Relaxed structures from a DFT study of V on C's site in SiC (P63mc); 4H polytype, quasi-cubic (k) C site, V relaxed off the site, like an interstitial beside a vacancy

They can include metastable forms, forms that only their symmetry keeps from distorting, and reference structures, such as a clean host or a free molecule. Many lattices were held, and may come from another functional.

A supercell with the defect (35 C, 36 Si and 1 V atoms, charge +3), relaxed in r2SCAN:
72
Lattice="9.228 0 0 4.614 7.9917 0 0 0 10.0714" pbc="T T T"
V 7.968 0.726 1.372
C 3.058 0.016 1.872
C 6.157 0.006 1.884
C 1.581 2.693 1.887
C 4.605 2.668 1.884
C 7.688 2.655 1.885
C 3.072 5.277 1.888
C 6.129 5.333 1.871
C 9.232 5.325 1.88
Si 3.083 1.785 2.537
Si 4.61 4.429 2.537
Si 10.766 4.439 2.539
Si 7.695 4.476 2.54
Si 6.152 7.103 2.511
Si 9.199 7.079 2.54
Si 6.062 1.828 2.606
Si 9.37 1.92 2.686
Si 12.249 6.908 2.687
C 3.076 1.783 4.418
C 6.148 1.778 4.448
C 4.608 4.436 4.418
C 7.684 4.443 4.411
C 10.763 4.441 4.419
C 6.126 7.118 4.384
C 9.222 7.107 4.411
C 9.242 1.805 4.498
C 12.286 7.077 4.498
Si 3.07 0.009 5.023
Si 6.141 5.327 5.024
Si 9.228 5.327 5.041
Si 9.225 0.002 5.05
Si 1.566 2.686 5.081
Si 4.602 2.671 5.062
Si 7.683 2.682 5.069
Si 3.071 5.292 5.081
Si 10.747 7.988 5.069
C 1.553 2.673 6.943
C 4.613 2.664 6.935
C 3.076 5.31 6.943
C 6.164 5.324 6.901
C 9.23 5.326 6.918
C 4.629 7.982 6.929
C 7.698 7.983 6.9
C 7.694 2.662 6.95
C 10.769 7.989 6.951
Si 1.569 0.894 7.51
Si 4.607 0.891 7.536
Si 7.707 0.878 7.519
Si 6.146 3.556 7.536
Si 9.242 3.559 7.543
Si 4.624 6.186 7.511
Si 7.694 6.213 7.536
Si 10.767 6.199 7.543
Si 3.084 3.547 7.577
C 1.598 0.903 9.397
C 4.599 0.899 9.434
C 6.135 3.558 9.434
C 9.244 3.56 9.44
C 4.631 6.156 9.398
C 7.695 6.212 9.438
C 10.767 6.198 9.441
C 7.694 0.885 9.464
C 3.078 3.551 9.465
Si 4.775 7.899 9.868
Si 7.685 2.767 9.985
Si 10.674 7.944 9.985
Si 1.547 2.664 10.068
Si 4.607 2.668 10.069
Si 3.08 5.321 10.068
Si 6.166 5.321 10.053
Si 9.226 5.329 10.062
Si 7.703 7.982 10.054

A supercell with the defect (127 C, 128 Si and 1 V atoms, charge +3), relaxed in r2SCAN:
256
Lattice="12.304 0 0 6.152 10.6556 0 0 0 20.1428" pbc="T T T"
V 11.043 0.73 1.369
C 3.045 0.023 1.867
C 6.151 0.003 1.884
C 9.234 0.006 1.881
C 1.589 2.712 1.885
C 4.621 2.666 1.883
C 7.668 2.677 1.881
C 10.768 2.654 1.882
C 3.081 5.324 1.883
C 6.154 5.321 1.883
C 9.227 5.326 1.885
C 12.308 5.329 1.884
C 4.599 7.922 1.885
C 7.658 8.006 1.87
C 10.754 7.997 1.881
C 13.842 7.985 1.884
Si 3.1 1.796 2.532
Si 6.136 1.778 2.532
Si 4.616 4.44 2.528
Si 7.683 4.456 2.532
Si 10.776 4.482 2.544
Si 13.861 4.475 2.535
Si 6.15 7.075 2.534
Si 9.224 7.116 2.525
Si 12.291 7.111 2.527
Si 15.36 7.069 2.536
Si 13.808 9.736 2.546
Si 7.702 9.762 2.521
Si 10.753 9.763 2.527
Si 9.13 1.834 2.602
Si 12.456 1.921 2.679
Si 16.86 9.563 2.682
C 3.074 1.788 4.417
C 6.15 1.781 4.417
C 9.221 1.783 4.443
C 4.612 4.443 4.416
C 7.687 4.443 4.417
C 10.761 4.447 4.417
C 13.842 4.449 4.421
C 6.143 7.103 4.418
C 9.217 7.114 4.408
C 12.296 7.111 4.413
C 15.374 7.102 4.421
C 7.66 9.787 4.392
C 10.752 9.775 4.409
C 13.834 9.772 4.418
C 12.317 1.81 4.494
C 16.897 9.742 4.495
Si 3.07 0.016 5.044
Si 7.675 7.99 5.044
Si 10.757 7.998 5.048
Si 6.137 0.007 5.051
Si 12.295 0.006 5.074
Si 1.566 2.693 5.095
Si 4.614 2.672 5.055
Si 7.669 2.677 5.071
Si 10.756 2.689 5.082
Si 3.078 5.328 5.059
Si 6.146 5.325 5.055
Si 9.216 5.339 5.051
Si 12.305 5.338 5.055
Si 4.604 7.954 5.096
Si 13.835 7.987 5.055
Si 15.354 10.654 5.083
C 3.065 0.002 6.92
C 6.145 0.002 6.926
C 9.218 0.004 6.943
C 12.297 0.004 6.938
C 4.611 2.667 6.931
C 7.684 2.668 6.938
C 10.758 2.67 6.943
C 6.148 5.329 6.931
C 9.223 5.332 6.926
C 12.3 5.331 6.929
C 15.378 5.329 6.935
C 7.683 8 6.92
C 10.76 7.995 6.923
C 13.837 7.994 6.929
C 1.543 2.672 6.953
C 4.609 7.983 6.954
Si 1.535 0.891 7.573
Si 4.607 0.89 7.563
Si 7.678 0.891 7.574
Si 10.758 0.892 7.576
Si 3.08 3.557 7.58
Si 6.146 3.554 7.572
Si 9.218 3.559 7.574
Si 12.301 3.559 7.575
Si 4.611 6.208 7.58
Si 7.684 6.219 7.563
Si 10.761 6.22 7.564
Si 13.839 6.216 7.568
Si 6.147 8.878 7.573
Si 9.222 8.882 7.56
Si 12.297 8.88 7.564
Si 15.371 8.877 7.576
C 4.609 0.886 9.449
C 7.686 6.216 9.449
C 10.762 6.215 9.449
C 9.224 8.879 9.446
C 12.3 8.879 9.449
C 1.534 0.887 9.455
C 7.684 0.888 9.456
C 10.761 0.888 9.457
C 3.075 3.552 9.46
C 6.148 3.551 9.455
C 9.223 3.552 9.456
C 12.3 3.552 9.457
C 4.611 6.212 9.46
C 13.839 6.215 9.453
C 6.149 8.879 9.455
C 15.375 8.878 9.457
Si 9.224 0 10.079
Si 12.302 0 10.078
Si 4.613 2.663 10.079
Si 7.687 2.664 10.079
Si 10.763 2.665 10.079
Si 13.841 2.664 10.078
Si 6.151 5.327 10.079
Si 9.226 5.329 10.075
Si 12.301 5.329 10.077
Si 15.378 5.327 10.081
Si 7.689 7.991 10.074
Si 10.763 7.992 10.072
Si 13.838 7.991 10.077
Si 16.916 7.99 10.078
Si 9.226 10.654 10.074
Si 12.3 10.654 10.075
C 0.001 -0.001 11.961
C 6.154 -0.001 11.96
C 9.229 0 11.963
C 1.539 2.663 11.962
C 4.616 2.662 11.961
C 7.691 2.663 11.963
C 10.767 2.663 11.963
C 3.077 5.327 11.962
C 6.154 5.326 11.961
C 9.229 5.326 11.96
C 12.304 5.327 11.961
C 4.615 7.991 11.962
C 7.692 7.99 11.958
C 10.767 7.991 11.955
C 13.842 7.991 11.961
C 9.23 10.654 11.958
Si 3.08 1.776 12.583
Si 6.154 1.775 12.586
Si 9.23 1.776 12.586
Si 12.307 1.776 12.583
Si 4.617 4.439 12.586
Si 7.693 4.44 12.586
Si 10.768 4.44 12.585
Si 13.844 4.441 12.584
Si 6.155 7.102 12.583
Si 9.233 7.103 12.581
Si 12.305 7.104 12.584
Si 15.381 7.103 12.585
Si 7.694 9.766 12.58
Si 10.77 9.766 12.581
Si 13.844 9.767 12.585
Si 16.92 9.767 12.583
C 3.083 1.775 14.478
C 6.158 1.775 14.482
C 9.234 1.775 14.486
C 12.311 1.775 14.481
C 4.62 4.44 14.482
C 7.696 4.44 14.482
C 10.773 4.438 14.485
C 13.848 4.442 14.479
C 6.159 7.102 14.478
C 9.239 7.101 14.475
C 12.31 7.104 14.479
C 15.384 7.102 14.479
C 7.7 9.765 14.476
C 10.776 9.764 14.475
C 13.85 9.767 14.485
C 16.925 9.766 14.481
Si 1.547 2.668 15.083
Si 4.619 2.664 15.094
Si 7.692 2.665 15.09
Si 10.773 2.661 15.089
Si 3.081 5.327 15.094
Si 6.157 5.326 15.094
Si 9.233 5.328 15.091
Si 12.31 5.329 15.092
Si 4.617 7.985 15.083
Si 7.701 7.985 15.082
Si 10.773 7.99 15.092
Si 13.846 7.988 15.092
Si 6.163 10.651 15.076
Si 9.241 10.652 15.081
Si 12.309 10.654 15.091
Si 15.387 10.654 15.089
C 1.548 2.669 16.978
C 4.62 2.662 16.99
C 7.693 2.664 16.989
C 10.775 2.66 17.005
C 3.081 5.326 16.99
C 6.158 5.325 16.99
C 9.236 5.326 16.987
C 12.31 5.329 16.987
C 4.616 7.982 16.979
C 7.707 7.98 16.974
C 10.774 7.988 16.988
C 13.845 7.987 16.988
C 6.172 10.645 16.984
C 9.248 10.648 16.973
C 12.311 10.651 16.986
C 15.389 10.651 17.004
Si 1.574 0.894 17.56
Si 4.624 0.887 17.605
Si 7.684 0.891 17.593
Si 10.786 0.876 17.565
Si 3.085 3.553 17.61
Si 6.152 3.552 17.611
Si 9.222 3.556 17.593
Si 12.321 3.56 17.593
Si 4.618 6.206 17.61
Si 7.696 6.207 17.606
Si 10.771 6.215 17.61
Si 13.848 6.212 17.61
Si 6.164 8.845 17.561
Si 9.238 8.874 17.601
Si 12.308 8.875 17.61
Si 15.382 8.861 17.594
C 1.598 0.904 19.458
C 4.623 0.889 19.51
C 7.665 0.898 19.504
C 10.764 0.887 19.528
C 3.078 3.551 19.513
C 6.149 3.551 19.514
C 9.205 3.567 19.504
C 12.319 3.564 19.504
C 4.614 6.21 19.513
C 7.692 6.205 19.511
C 10.768 6.214 19.514
C 13.846 6.211 19.514
C 6.167 8.818 19.461
C 9.23 8.877 19.507
C 12.305 8.876 19.514
C 15.376 8.857 19.505
Si 6.311 10.564 19.934
Si 1.552 2.671 20.129
Si 4.616 2.664 20.135
Si 7.674 2.672 20.132
Si 10.758 2.775 20.051
Si 3.079 5.325 20.136
Si 6.152 5.325 20.135
Si 9.227 5.346 20.136
Si 12.311 5.346 20.134
Si 4.614 7.974 20.13
Si 7.709 7.968 20.118
Si 10.768 7.99 20.131
Si 13.829 7.975 20.134
Si 12.288 10.647 20.135
Si 15.281 10.606 20.051
Si 9.257 10.651 20.116

A supercell with the defect (35 C, 36 Si and 1 V atoms, charge +3), relaxed in HSE06 with r2SCAN's correction to the forces for the k-mesh:
72
Lattice="9.2062 0 0 4.6031 7.9728 0 0 0 10.0483" pbc="T T T"
V 7.943 0.728 1.364
C 3.049 0.016 1.865
C 6.145 0.005 1.878
C 7.671 2.648 1.88
C 1.575 2.684 1.879
C 4.593 2.663 1.877
C 3.065 5.268 1.881
C 6.114 5.321 1.865
C 9.209 5.313 1.873
Si 3.077 1.784 2.529
Si 4.6 4.421 2.529
Si 10.742 4.432 2.53
Si 7.679 4.467 2.531
Si 6.146 7.085 2.505
Si 9.181 7.066 2.531
Si 6.049 1.827 2.599
Si 9.345 1.921 2.676
Si 12.219 6.898 2.678
C 3.074 1.785 4.405
C 6.138 1.781 4.437
C 4.602 4.433 4.405
C 7.671 4.439 4.397
C 10.743 4.438 4.406
C 6.116 7.108 4.37
C 9.206 7.098 4.398
C 9.225 1.806 4.484
C 12.263 7.068 4.485
Si 3.065 0.013 5.009
Si 9.204 0.006 5.037
Si 4.592 2.669 5.048
Si 6.129 5.319 5.01
Si 9.208 5.319 5.027
Si 6.12 0.001 5.056
Si 1.564 2.684 5.067
Si 7.667 2.68 5.056
Si 3.065 5.284 5.067
C 1.549 2.668 6.925
C 4.601 2.659 6.918
C 7.676 2.656 6.934
C 3.068 5.298 6.925
C 6.149 5.313 6.882
C 9.207 5.315 6.9
C 4.619 7.964 6.913
C 7.68 7.965 6.881
C 10.744 7.971 6.934
Si 1.563 0.891 7.491
Si 4.593 0.888 7.516
Si 7.686 0.874 7.501
Si 6.128 3.546 7.517
Si 9.217 3.55 7.523
Si 4.611 6.17 7.492
Si 7.673 6.197 7.517
Si 10.738 6.183 7.524
Si 3.073 3.538 7.558
C 1.586 0.897 9.375
C 4.58 0.894 9.41
C 7.672 0.877 9.442
C 3.062 3.539 9.441
C 6.112 3.546 9.41
C 9.215 3.548 9.416
C 4.612 6.139 9.376
C 7.669 6.194 9.414
C 10.734 6.178 9.416
Si 4.755 7.882 9.839
Si 1.538 2.657 10.042
Si 4.591 2.661 10.044
Si 7.662 2.759 9.958
Si 3.068 5.308 10.043
Si 6.147 5.307 10.027
Si 9.2 5.315 10.037
Si 10.644 7.925 9.958
Si 7.68 7.962 10.027

A supercell with the defect (35 C, 36 Si and 1 V atoms, charge +3), relaxed in PBEsol with r2SCAN's correction to the forces for the k-mesh:
72
Lattice="9.2371 0 0 4.6185 7.9995 0 0 0 10.0796" pbc="T T T"
V 7.939 0.747 1.357
C 3.06 0.015 1.871
C 6.164 0.005 1.883
C 1.581 2.695 1.886
C 4.608 2.672 1.881
C 7.697 2.656 1.884
C 3.075 5.283 1.887
C 6.134 5.339 1.87
C 9.242 5.329 1.878
Si 3.086 1.789 2.536
Si 4.615 4.437 2.536
Si 10.779 4.446 2.539
Si 7.707 4.482 2.541
Si 6.151 7.117 2.504
Si 9.211 7.087 2.54
Si 6.066 1.833 2.61
Si 9.382 1.902 2.68
Si 12.282 6.928 2.682
C 3.084 1.793 4.418
C 4.618 4.448 4.418
C 7.697 4.454 4.413
C 10.779 4.454 4.42
C 6.135 7.134 4.38
C 9.237 7.122 4.413
C 6.16 1.788 4.453
C 9.257 1.815 4.501
C 12.304 7.091 4.502
Si 3.074 0.015 5.022
Si 6.148 5.34 5.023
Si 9.24 5.337 5.042
Si 6.143 0.001 5.072
Si 9.234 0.008 5.053
Si 1.569 2.694 5.082
Si 4.607 2.679 5.064
Si 7.695 2.689 5.072
Si 3.076 5.303 5.082
C 1.555 2.676 6.948
C 4.617 2.668 6.939
C 3.08 5.316 6.948
C 6.171 5.331 6.902
C 9.239 5.333 6.921
C 4.636 7.99 6.934
C 7.706 7.991 6.901
C 7.702 2.664 6.958
C 10.781 7.998 6.958
Si 1.567 0.892 7.516
Si 4.608 0.891 7.538
Si 7.716 0.875 7.527
Si 6.149 3.559 7.538
Si 9.25 3.561 7.546
Si 4.627 6.192 7.516
Si 7.699 6.218 7.539
Si 10.775 6.203 7.546
Si 3.084 3.55 7.583
C 1.592 0.899 9.403
C 4.593 0.899 9.438
C 6.13 3.558 9.438
C 9.248 3.56 9.445
C 4.628 6.158 9.403
C 7.696 6.214 9.442
C 10.771 6.197 9.445
C 7.698 0.88 9.473
C 3.071 3.551 9.471
Si 4.78 7.902 9.906
Si 7.687 2.772 9.987
Si 10.675 7.949 9.989
Si 1.543 2.663 10.076
Si 4.605 2.671 10.074
Si 3.08 5.326 10.076
Si 6.168 5.326 10.058
Si 9.23 5.333 10.067
Si 7.705 7.988 10.06
